Relaxed structures: Pbam Y4C5(110) on I4/mmm MoSi2(001)

2 cells of Y4C5(110) on 10 of MoSi2(001), with [001] along [120]; the film is strained by +5.0% and −2.4% in the plane and −1.1% along its normal. The learned potential PET-MAD placed the film on the substrate, for up to three pairs of terminations. DFT then relaxed up to 6 Å on each side of the interface, with the rest of the substrate held and the rest of the film rigid, and the same atoms of each slab alone.

The interface (40 C, 30 Mo, 60 Si and 32 Y atoms), relaxed in r2SCAN+rVV10:
162
Lattice="3.1979 6.3958 0 -12.7916 6.3958 0 0 0 35.84" pbc="T T F"
Si -1.597 1.596 6.978
Si -7.992 4.794 6.978
Si -4.794 4.794 6.978
Si -1.597 4.794 6.978
Si 1.601 4.794 6.978
Si -11.19 7.992 6.978
Si -7.992 7.992 6.978
Si -4.794 7.992 6.978
Si -1.596 7.992 6.978
Si -7.992 11.19 6.978
Mo -3.198 3.196 8.218
Mo 0 3.196 8.218
Mo -9.594 6.394 8.218
Mo -6.396 6.394 8.218
Mo -3.198 6.394 8.218
Mo 0 6.394 8.218
Mo 3.198 6.394 8.218
Mo -9.594 9.592 8.218
Mo -6.396 9.592 8.218
Mo -3.198 9.592 8.218
Si -1.599 1.598 9.474
Si -7.994 4.795 9.474
Si -4.796 4.795 9.474
Si -1.599 4.795 9.474
Si 1.599 4.795 9.474
Si -11.192 7.993 9.474
Si -7.994 7.993 9.474
Si -4.796 7.993 9.474
Si -1.598 7.993 9.474
Si -7.994 11.191 9.474
Si 0 0 10.777
Si -6.396 3.198 10.777
Si -3.198 3.198 10.777
Si 0 3.198 10.777
Si -9.594 6.396 10.777
Si -6.396 6.396 10.777
Si -3.198 6.396 10.777
Si 0 6.396 10.777
Si -9.594 9.594 10.777
Si -6.396 9.594 10.777
Mo -1.599 1.599 12.049
Mo -7.995 4.797 12.049
Mo -4.797 4.797 12.049
Mo -1.599 4.797 12.049
Mo 1.599 4.797 12.049
Mo -11.193 7.995 12.049
Mo -7.995 7.995 12.049
Mo -4.797 7.995 12.049
Mo -1.599 7.995 12.049
Mo -7.995 11.193 12.049
Si -0.014 6.396 13.348
Si 3.187 6.395 13.334
Si -9.581 9.59 13.319
Si -6.389 9.596 13.328
Si -3.208 3.193 13.37
Si -0.007 3.201 13.351
Si -9.58 6.395 13.354
Si -6.397 6.405 13.359
Si -3.182 6.405 13.359
Si -3.206 9.588 13.352
Si 1.591 4.789 14.635
Si -11.195 7.984 14.62
Si -7.981 11.213 14.623
Si -1.603 1.608 14.67
Si -7.962 4.811 14.706
Si -4.807 4.815 14.67
Si -1.636 4.778 14.71
Si -7.969 7.979 14.685
Si -4.803 7.981 14.693
Si -1.589 7.993 14.716
Mo -9.591 9.571 15.828
Mo -6.379 3.19 15.922
Mo -12.777 6.389 15.882
Mo -6.41 9.63 15.866
Mo -3.206 3.181 15.982
Mo 0.031 3.2 15.952
Mo -9.603 6.404 16.03
Mo -6.427 6.441 16.029
Mo -3.209 6.408 15.959
Mo 0.014 6.36 15.966
Si -1.62 1.515 17.137
Si -4.822 4.824 17.094
Si -11.203 8.025 17.129
Si 1.754 4.722 17.162
Si -7.986 11.059 17.153
Si -8.053 4.639 17.31
Si -1.597 4.903 17.276
Si -7.929 8.173 17.303
Si -4.872 8.32 17.265
Si -1.601 7.593 17.509
C -8.695 10.951 18.901
C -9.967 11.442 18.931
C -11.352 8.103 19.017
C -10.217 7.421 19.052
Y -6.088 3.459 19.266
Y -4.339 6.564 19.307
Y -0.819 2.945 19.42
Y 0.743 6.143 19.376
C -1.641 7.402 19.503
Y -6.538 9.648 19.698
Y -8.133 6.455 19.761
C -3.086 3.983 19.967
C -4.159 4.478 20.525
C -2.558 7.756 20.453
Y -11.967 6.387 20.637
Y -10.296 9.645 20.581
C -6.083 7.448 21.019
C -1.325 1.141 21.141
C -7.66 4.252 21.089
C 0.323 4.332 21.123
Y -3.502 2.187 21.575
Y -1.871 5.453 21.558
C -9.652 7.254 21.684
C -8.021 10.445 21.651
Y -4.141 8.48 22.127
Y -5.778 5.298 22.182
C -10.62 7.77 22.426
C -8.977 10.911 22.435
Y -0.202 2.578 22.731
Y -9.215 5.036 22.726
Y 1.404 5.771 22.739
Y -7.616 8.239 22.71
C -2.387 3.668 23.217
C -0.77 6.838 23.223
C -3.528 4.226 23.596
C -1.885 7.395 23.7
C -7.146 6.018 24.284
C -5.546 9.216 24.284
C -8.309 6.601 24.604
C -6.71 9.799 24.604
Y -3.027 1.961 25.046
Y -1.428 5.159 25.046
Y -10.467 7.676 25.083
Y -8.868 10.874 25.083
C -0.124 2.512 25.38
C 1.474 5.71 25.38
Y -4.92 4.908 25.633
Y -3.321 8.106 25.633
C -1.064 2.982 26.203
C 0.535 6.18 26.203
Y -8.715 4.804 26.255
Y -7.116 8.002 26.255
C -10.975 5.931 26.792
C -9.376 9.129 26.792
C -4.607 2.752 26.894
C -3.008 5.95 26.894
Y -0.415 0.656 27.232
Y 1.183 3.854 27.232
C -6.502 5.705 27.364
C -4.903 8.903 27.364
Y -2.547 3.72 27.955
C -7.561 6.222 27.997
Y -0.948 6.918 27.955
C -5.962 9.42 27.997
Y -9.825 7.355 28.333
Y -8.226 10.553 28.333
Y -6.235 3.571 28.473
Y -4.636 6.769 28.473
C 0.733 2.085 28.931
C -0.403 2.652 28.897
C 2.332 5.283 28.931
C 1.196 5.85 28.897

The strained slab of Pbam Y4C5(110) alone (40 C and 32 Y atoms), relaxed in r2SCAN+rVV10:
72
Lattice="3.1979 6.3958 0 -12.7916 6.3958 0 0 0 23.04" pbc="T T F"
C -10.311 7.623 6.488
C -11.445 8.189 6.454
C -8.712 10.82 6.488
C -9.846 11.387 6.454
Y -6.112 3.524 6.988
Y -4.513 6.722 6.989
Y -0.855 2.895 7.102
Y 0.744 6.093 7.102
C -3.106 4.02 7.422
C -1.507 7.218 7.422
Y -8.18 6.557 7.498
Y -6.581 9.755 7.497
C -4.173 4.554 8.01
C -2.574 7.752 8.01
Y -11.897 6.417 8.206
Y -10.299 9.615 8.206
C -7.693 4.314 8.538
C -6.094 7.512 8.538
C -1.29 1.113 8.634
C 0.309 4.311 8.634
Y -3.57 2.254 9.164
Y -1.971 5.452 9.164
C -9.645 7.29 9.248
C -8.046 10.487 9.248
Y -5.774 5.354 9.798
Y -4.175 8.552 9.798
C -10.601 7.767 10.056
C -9.002 10.965 10.056
Y -0.225 2.58 10.353
Y -9.291 5.114 10.357
Y 1.373 5.778 10.353
Y -7.692 8.311 10.357
C -2.396 3.666 10.825
C -0.797 6.863 10.825
C -3.557 4.246 11.124
C -1.958 7.444 11.124
C -7.172 6.051 11.88
C -5.572 9.249 11.88
C -8.335 6.635 12.2
C -6.736 9.833 12.2
Y -3.053 1.995 12.642
Y -1.454 5.193 12.642
Y -10.493 7.709 12.679
Y -8.894 10.907 12.679
C -0.151 2.546 12.976
C 1.448 5.744 12.976
Y -4.946 4.942 13.229
Y -3.347 8.14 13.229
C -1.09 3.016 13.799
C 0.509 6.214 13.799
Y -8.741 4.837 13.851
Y -7.142 8.035 13.851
C -11.001 5.965 14.388
C -9.402 9.162 14.388
C -4.633 2.785 14.49
C -3.034 5.983 14.49
Y -0.442 0.69 14.828
Y 1.157 3.887 14.828
C -6.528 5.738 14.96
C -4.929 8.936 14.96
Y -2.573 3.754 15.551
C -7.587 6.255 15.593
Y -0.974 6.952 15.551
C -5.988 9.453 15.593
Y -9.851 7.388 15.929
Y -8.252 10.586 15.929
Y -6.261 3.605 16.069
Y -4.662 6.803 16.069
C 0.707 2.119 16.527
C -0.429 2.686 16.493
C 2.306 5.316 16.527
C 1.17 5.884 16.493
